Relaxed structures: P6/mmm VB2(10-12) on P-62m TaN(11-20)

3 cells of VB2(10-12) on 2 of TaN(11-20), with [10-1-1] along [0001]; the film is strained by +0.4% and −2.9% in the plane and +0.6% along its normal. The learned potential PET-MAD placed the film on the substrate, for up to three pairs of terminations. DFT then relaxed up to 6 Å on each side of the interface, with the rest of the substrate held and the rest of the film rigid, and the same atoms of each slab alone.

The interface (48 B, 30 N, 30 Ta and 24 V atoms), relaxed in r2SCAN+rVV10:
132
Lattice="5.81 0 0 0 8.9941 0 0 0 35.84" pbc="T T F"
Ta 0.001 0.013 6.632
Ta 2.905 0.013 6.632
N 0.002 4.512 6.887
N 2.907 4.512 6.887
Ta 1.455 2.999 6.987
Ta 4.36 2.999 6.987
Ta 1.452 6.022 6.979
Ta 4.357 6.022 6.979
N 0.003 1.608 7.827
N 2.908 1.608 7.827
N 0 7.407 7.822
N 2.905 7.407 7.822
Ta 0 4.498 9.263
Ta 2.905 4.498 9.263
Ta 1.455 1.494 9.426
Ta 4.36 1.494 9.426
Ta 1.454 7.506 9.425
Ta 4.359 7.506 9.425
N 0.001 0.003 9.988
N 2.906 0.003 9.988
N 0.001 2.785 10.373
N 2.905 2.785 10.373
N 0.002 6.211 10.369
N 2.906 6.211 10.369
Ta 0 0 11.986
Ta 2.905 0 11.986
Ta 1.452 2.998 11.986
Ta 4.357 2.998 11.986
Ta 1.452 5.996 11.986
Ta 4.357 5.996 11.986
N 0 4.497 12.543
N 2.905 4.497 12.543
N 0 1.766 13.006
N 2.905 1.766 13.006
N 0 7.228 13.006
N 2.905 7.228 13.006
Ta 1.455 1.506 14.583
Ta 4.362 1.501 14.579
Ta 0.008 4.495 14.589
Ta 2.908 4.495 14.572
Ta 1.455 7.485 14.583
Ta 4.363 7.489 14.579
N 0 8.992 15.132
N 2.908 8.992 15.103
N 0.035 2.739 15.622
N 2.893 2.741 15.577
N 2.893 6.25 15.576
N 0.035 6.251 15.622
Ta 4.363 2.979 17.142
Ta 4.363 6.01 17.142
Ta 2.914 8.992 17.137
Ta 1.486 2.974 17.235
Ta 1.486 6.014 17.234
Ta 5.788 8.992 17.162
N 2.978 4.494 17.784
N 2.92 1.776 18.044
N 0.022 4.494 18.009
N 2.921 7.213 18.042
N 0.017 1.731 18.188
N 0.017 7.257 18.187
V 4.072 1.52 19.546
V 4.042 4.493 19.533
V 4.072 7.466 19.546
B 0.38 4.493 19.593
B 0.4 1.539 19.686
B 0.4 7.445 19.685
B 5.491 3.033 20.348
B 5.491 5.952 20.348
B 5.515 8.989 20.296
V 1.754 2.996 20.875
V 1.754 5.988 20.875
V 1.757 8.989 20.865
B 3.959 3.005 21.16
B 3.959 5.979 21.16
B 3.976 8.989 21.155
B 3.235 1.493 21.595
B 3.224 4.492 21.612
B 3.235 7.491 21.595
V 5.414 1.498 22.12
V 5.409 4.492 22.14
V 5.414 7.486 22.12
B 1.782 1.492 22.506
B 1.776 4.492 22.514
B 1.782 7.491 22.506
B 1.069 2.992 22.959
B 1.069 5.992 22.96
B 1.069 8.989 22.954
V 3.245 2.992 23.39
V 3.245 5.992 23.39
V 3.245 8.989 23.388
B 5.427 2.991 23.839
B 5.426 5.993 23.839
B 5.426 8.989 23.83
B 4.708 1.493 24.25
B 4.708 4.492 24.254
B 4.708 7.491 24.25
V 1.077 1.494 24.701
V 1.077 4.492 24.701
V 1.077 7.49 24.701
B 3.263 1.494 25.133
B 3.263 4.492 25.133
B 3.263 7.49 25.133
B 2.544 2.993 25.557
B 2.544 5.991 25.557
B 2.544 8.989 25.557
V 4.707 2.992 25.994
V 4.707 5.99 25.994
V 4.707 8.988 25.994
B 1.084 2.993 26.423
B 1.084 5.991 26.423
B 1.084 8.989 26.423
B 0.344 1.493 26.854
B 0.344 4.491 26.854
B 0.344 7.489 26.854
V 2.552 1.493 27.253
V 2.552 4.491 27.253
V 2.552 7.489 27.253
B 4.722 1.493 27.855
B 4.722 4.491 27.855
B 4.722 7.489 27.855
B 4.026 2.991 28.331
B 4.026 5.989 28.331
B 4.026 8.987 28.331
V 0.459 2.991 28.492
V 0.459 5.989 28.492
V 0.459 8.987 28.492
B 2.524 2.991 29.107
B 2.524 5.989 29.107
B 2.524 8.987 29.107
B 1.722 1.491 29.319
B 1.722 4.489 29.319
B 1.722 7.487 29.319

The strained slab of P6/mmm VB2(10-12) alone (48 B and 24 V atoms), relaxed in r2SCAN+rVV10:
72
Lattice="5.81 0 0 0 8.9941 0 0 0 23.04" pbc="T T F"
V 4.037 1.489 6.68
V 4.037 4.487 6.68
V 4.037 7.485 6.68
B 0.452 1.489 6.955
B 0.452 4.487 6.955
B 0.452 7.485 6.955
B 5.545 2.988 7.08
B 5.545 5.986 7.08
B 5.545 8.984 7.08
V 1.815 2.988 7.891
V 1.815 5.986 7.891
V 1.815 8.984 7.891
B 4.038 2.988 8.191
B 4.038 5.986 8.191
B 4.038 8.984 8.191
B 3.292 1.489 8.68
B 3.292 4.487 8.68
B 3.292 7.485 8.68
V 5.458 1.489 9.156
V 5.458 4.487 9.156
V 5.458 7.485 9.156
B 1.83 1.489 9.554
B 1.83 4.487 9.554
B 1.83 7.485 9.554
B 1.106 2.988 9.979
B 1.106 5.986 9.979
B 1.106 8.984 9.979
V 3.296 2.988 10.424
V 3.296 5.986 10.424
V 3.296 8.984 10.424
B 5.47 2.988 10.861
B 5.47 5.986 10.861
B 5.47 8.984 10.861
B 4.756 1.489 11.291
B 4.756 4.487 11.291
B 4.756 7.485 11.291
V 1.122 1.489 11.735
V 1.122 4.487 11.735
V 1.122 7.485 11.735
B 3.307 1.489 12.167
B 3.307 4.487 12.167
B 3.307 7.485 12.167
B 2.588 2.988 12.592
B 2.588 5.986 12.592
B 2.588 8.984 12.592
V 4.752 2.987 13.029
V 4.752 5.985 13.029
V 4.752 8.983 13.029
B 1.128 2.988 13.457
B 1.128 5.986 13.457
B 1.128 8.984 13.457
B 0.389 1.488 13.888
B 0.389 4.486 13.888
B 0.389 7.484 13.888
V 2.597 1.488 14.287
V 2.597 4.486 14.287
V 2.597 7.484 14.287
B 4.766 1.488 14.889
B 4.766 4.486 14.889
B 4.766 7.484 14.889
B 4.07 2.986 15.365
B 4.07 5.984 15.365
B 4.07 8.982 15.365
V 0.504 2.986 15.527
V 0.504 5.984 15.527
V 0.504 8.982 15.527
B 2.568 2.986 16.141
B 2.568 5.984 16.141
B 2.568 8.982 16.141
B 1.766 1.486 16.354
B 1.766 4.484 16.354
B 1.766 7.482 16.354

The interface (48 B, 30 N, 30 Ta and 24 V atoms), relaxed in r2SCAN+rVV10:
132
Lattice="5.81 0 0 0 8.9941 0 0 0 35.84" pbc="T T F"
Ta 0.001 0.013 6.754
Ta 2.905 0.013 6.754
N 0.002 4.512 7.009
N 2.907 4.512 7.009
Ta 1.455 2.999 7.109
Ta 4.36 2.999 7.109
Ta 1.452 6.022 7.101
Ta 4.357 6.022 7.101
N 0.003 1.608 7.949
N 2.908 1.608 7.949
N 0 7.407 7.945
N 2.905 7.407 7.945
Ta 0 4.498 9.386
Ta 2.905 4.498 9.386
Ta 1.455 1.494 9.548
Ta 4.36 1.494 9.548
Ta 1.454 7.506 9.548
Ta 4.359 7.506 9.548
N 0.001 0.003 10.111
N 2.906 0.003 10.111
N 0.001 2.785 10.495
N 2.905 2.785 10.495
N 0.002 6.211 10.492
N 2.906 6.211 10.492
Ta 0 0 12.109
Ta 2.905 0 12.109
Ta 1.452 2.998 12.109
Ta 4.357 2.998 12.109
Ta 1.452 5.996 12.109
Ta 4.357 5.996 12.109
N 0 4.497 12.666
N 2.905 4.497 12.666
N 0 1.766 13.128
N 2.905 1.766 13.128
N 0 7.228 13.128
N 2.905 7.228 13.128
Ta 1.444 1.499 14.708
Ta 4.353 1.49 14.708
Ta 0.001 4.497 14.703
Ta 2.901 4.494 14.696
Ta 1.451 7.49 14.704
Ta 4.362 7.498 14.71
N 0.005 8.989 15.275
N 2.89 8.989 15.273
N 2.89 2.728 15.699
N 5.793 2.735 15.711
N 2.926 6.264 15.697
N 5.802 6.257 15.729
Ta 1.435 2.967 17.314
Ta 4.3 2.972 17.279
Ta 1.501 5.955 17.255
Ta 4.331 6.006 17.317
Ta 0.014 8.923 17.325
Ta 2.84 8.985 17.346
N 2.922 4.505 17.917
N 5.75 4.474 17.918
N 2.948 1.783 18.2
N 5.679 1.758 18.165
N 2.956 7.223 18.236
N 0.035 7.034 18.339
B 1.25 0.151 19.419
B 0.319 4.583 19.439
B 0.99 6.229 19.476
B 0.365 1.688 19.586
B 1.252 3.182 19.662
B 0.318 7.766 19.697
V 2.538 1.67 20.227
V 2.537 4.695 20.188
V 2.539 7.642 20.265
B 4.733 4.689 20.598
B 4.735 1.685 20.673
B 4.724 7.694 20.699
B 4.011 0.192 20.985
B 4.013 3.19 20.956
B 4.02 6.179 20.956
V 0.38 0.198 21.515
V 0.357 3.185 21.492
V 0.365 6.197 21.53
B 2.558 0.188 21.929
B 2.562 3.19 21.909
B 2.564 6.177 21.912
B 1.819 4.685 22.334
B 1.823 1.692 22.352
B 1.826 7.68 22.359
V 4.006 1.689 22.817
V 4.01 4.682 22.796
V 4.006 7.686 22.819
B 0.373 1.69 23.243
B 0.373 4.688 23.235
B 0.375 7.685 23.242
B 5.461 0.191 23.672
B 5.46 3.19 23.672
B 5.459 6.183 23.673
V 1.832 0.192 24.108
V 1.835 3.189 24.095
V 1.839 6.183 24.097
B 4.006 0.19 24.552
B 4.006 3.188 24.552
B 4.006 6.186 24.552
B 3.295 1.689 24.98
B 3.295 4.687 24.98
B 3.295 7.685 24.98
V 5.466 1.688 25.419
V 5.466 4.686 25.419
V 5.466 7.684 25.419
B 1.849 1.689 25.853
B 1.849 4.687 25.853
B 1.849 7.685 25.853
B 1.125 0.19 26.276
B 1.125 3.188 26.276
B 1.125 6.186 26.276
V 3.298 0.189 26.676
V 3.298 3.187 26.676
V 3.298 6.185 26.676
B 5.483 0.19 27.173
B 5.483 3.188 27.173
B 5.483 6.186 27.173
B 4.747 1.689 27.635
B 4.747 4.687 27.635
B 4.747 7.685 27.635
V 1.157 1.687 27.937
V 1.157 4.685 27.937
V 1.157 7.683 27.937
B 3.261 1.688 28.717
B 3.261 4.686 28.717
B 3.261 7.684 28.717
B 2.535 0.19 28.887
B 2.535 3.188 28.887
B 2.535 6.186 28.887
V 4.756 0.19 29.157
V 4.756 3.188 29.157
V 4.756 6.186 29.157

The strained slab of P6/mmm VB2(10-12) alone (48 B and 24 V atoms), relaxed in r2SCAN+rVV10:
72
Lattice="5.81 0 0 0 8.9941 0 0 0 23.04" pbc="T T F"
B 1.141 0.168 6.683
B 1.141 3.166 6.683
B 1.141 6.164 6.683
B 0.383 1.667 6.891
B 0.383 4.665 6.891
B 0.383 7.663 6.891
V 2.45 1.667 7.49
V 2.45 4.665 7.49
V 2.45 7.663 7.49
B 4.689 1.667 7.689
B 4.689 4.665 7.689
B 4.69 7.663 7.689
B 3.983 0.168 8.139
B 3.983 3.166 8.139
B 3.983 6.164 8.139
V 0.326 0.168 8.732
V 0.326 3.166 8.732
V 0.326 6.164 8.732
B 2.538 0.168 9.117
B 2.538 3.166 9.117
B 2.538 6.164 9.117
B 1.792 1.667 9.556
B 1.792 4.665 9.556
B 1.792 7.663 9.556
V 3.98 1.667 10.014
V 3.98 4.665 10.014
V 3.98 7.663 10.014
B 0.344 1.667 10.441
B 0.344 4.665 10.441
B 0.344 7.663 10.441
B 5.43 0.168 10.867
B 5.43 3.166 10.867
B 5.43 6.164 10.867
V 1.801 0.168 11.299
V 1.801 3.166 11.299
V 1.801 6.164 11.299
B 3.979 0.168 11.747
B 3.979 3.166 11.747
B 3.979 6.164 11.747
B 3.268 1.667 12.175
B 3.268 4.665 12.175
B 3.268 7.663 12.175
V 5.439 1.667 12.614
V 5.439 4.665 12.614
V 5.439 7.663 12.614
B 1.822 1.667 13.048
B 1.822 4.665 13.048
B 1.822 7.663 13.048
B 1.098 0.169 13.47
B 1.098 3.167 13.47
B 1.098 6.165 13.47
V 3.271 0.167 13.87
V 3.271 3.165 13.87
V 3.271 6.163 13.87
B 5.456 0.168 14.367
B 5.456 3.166 14.367
B 5.456 6.164 14.367
B 4.72 1.667 14.83
B 4.72 4.665 14.83
B 4.72 7.663 14.83
V 1.131 1.666 15.131
V 1.131 4.664 15.131
V 1.131 7.662 15.131
B 3.235 1.666 15.912
B 3.235 4.664 15.912
B 3.235 7.662 15.912
B 2.509 0.168 16.082
B 2.509 3.166 16.082
B 2.509 6.164 16.082
V 4.73 0.168 16.352
V 4.73 3.166 16.352
V 4.73 6.164 16.352
